Relaxed structures: Fm-3m LaSe(100) on F-43m TiPtSn(110)

3 cells of LaSe(100) on 2 of TiPtSn(110), with [011] along [1-10]; the film is strained by +1.6% and −4.2% in the plane and +0.6% along its normal. The learned potential PET-MAD placed the film on the substrate, for up to three pairs of terminations. DFT then relaxed up to 6 Å on each side of the interface, with the rest of the substrate held and the rest of the film rigid, and the same atoms of each slab alone.

The interface (12 La, 22 Pt, 12 Se, 22 Sn and 22 Ti atoms), relaxed in r2SCAN+rVV10:
90
Lattice="4.3688 0 0 0 12.357 0 0 0 48" pbc="T T F"
Sn 0.004 2.91 6.841
Sn 0.004 9.088 6.841
Pt 2.188 4.555 7.199
Ti 0.003 6.031 7.197
Pt 2.188 10.733 7.199
Ti 0.003 12.209 7.197
Pt 4.367 1.533 9.237
Ti 2.186 3.078 9.195
Pt 4.367 7.712 9.237
Ti 2.186 9.257 9.195
Sn 2.184 0.023 9.272
Sn 2.184 6.202 9.272
Sn 0 3.086 11.408
Pt 2.183 4.632 11.415
Ti 0.001 6.177 11.429
Sn 0 9.265 11.408
Pt 2.183 10.81 11.415
Ti 0.001 12.355 11.429
Sn 2.184 0 13.589
Pt 0 1.545 13.589
Ti 2.184 3.089 13.589
Sn 2.184 6.178 13.589
Pt 0 7.723 13.589
Ti 2.184 9.268 13.589
Ti 0 0 15.774
Sn 0 3.089 15.774
Pt 2.184 4.634 15.774
Ti 0 6.178 15.774
Sn 0 9.268 15.774
Pt 2.184 10.812 15.774
Sn 2.184 0 17.958
Pt 0 1.545 17.958
Ti 2.184 3.089 17.958
Sn 2.184 6.178 17.958
Pt 0 7.723 17.958
Ti 2.184 9.268 17.958
Ti 0 0 20.142
Sn 0 3.089 20.142
Pt 2.184 4.634 20.142
Ti 0 6.178 20.142
Sn 0 9.268 20.142
Pt 2.184 10.812 20.142
Sn 2.184 0 22.327
Pt 0 1.545 22.327
Ti 2.184 3.089 22.327
Sn 2.184 6.178 22.327
Pt 0 7.723 22.327
Ti 2.184 9.268 22.327
Ti 0 0.009 24.484
Sn 0 3.129 24.484
Pt 2.184 4.663 24.523
Ti 0 6.193 24.524
Sn 0 9.273 24.506
Pt 2.184 10.807 24.488
Sn 2.184 0.07 26.595
Pt 4.368 1.591 26.639
Ti 2.184 3.113 26.711
Sn 2.184 6.201 26.722
Pt 4.368 7.726 26.679
Ti 2.184 9.305 26.7
Ti 4.368 12.303 28.675
Pt 2.184 10.979 28.815
Pt 2.184 4.705 28.925
Ti 4.368 6.208 28.927
Sn 4.368 9.274 28.869
Sn 4.368 3.012 28.97
La 2.184 1.089 31.204
La 2.183 9.314 31.366
La 2.183 5.023 31.799
Se 4.368 7.085 31.908
Se 4.368 11.447 32.016
Se 4.368 2.994 32.246
Se 2.183 9.321 34.828
Se 2.184 1.071 34.928
Se 2.183 5.202 34.958
La 4.368 7.26 34.988
La 4.368 11.385 34.998
La 4.368 3.124 35.132
Se 4.367 3.141 38.035
Se 4.367 7.26 38.035
Se 4.367 11.379 38.035
La 2.183 1.08 38.076
La 2.183 5.199 38.076
La 2.183 9.318 38.076
La 4.366 3.143 40.945
La 4.366 7.262 40.945
La 4.366 11.381 40.945
Se 2.182 1.084 41.252
Se 2.182 5.203 41.252
Se 2.182 9.322 41.252

The strained slab of Fm-3m LaSe(100) alone (12 La and 12 Se atoms), relaxed in r2SCAN+rVV10:
24
Lattice="4.3688 0 0 0 12.357 0 0 0 23.04" pbc="T T F"
Se 4.368 3.204 6.795
Se 4.368 7.323 6.795
Se 4.368 11.442 6.794
La 2.184 1.144 7.128
La 2.184 5.263 7.128
La 2.184 9.383 7.128
La 0 3.202 9.963
Se 2.185 5.262 10.05
La 0 7.322 9.964
La 0 11.441 9.962
Se 2.185 1.143 10.05
Se 2.185 9.381 10.05
Se 0.001 3.202 13.012
Se 0.001 7.321 13.012
Se 0.001 11.44 13.012
La 2.186 1.141 13.053
La 2.186 5.26 13.053
La 2.186 9.379 13.053
La 0 3.204 15.922
La 0 7.323 15.922
La 0 11.442 15.922
Se 2.184 1.145 16.229
Se 2.184 5.264 16.229
Se 2.184 9.383 16.229
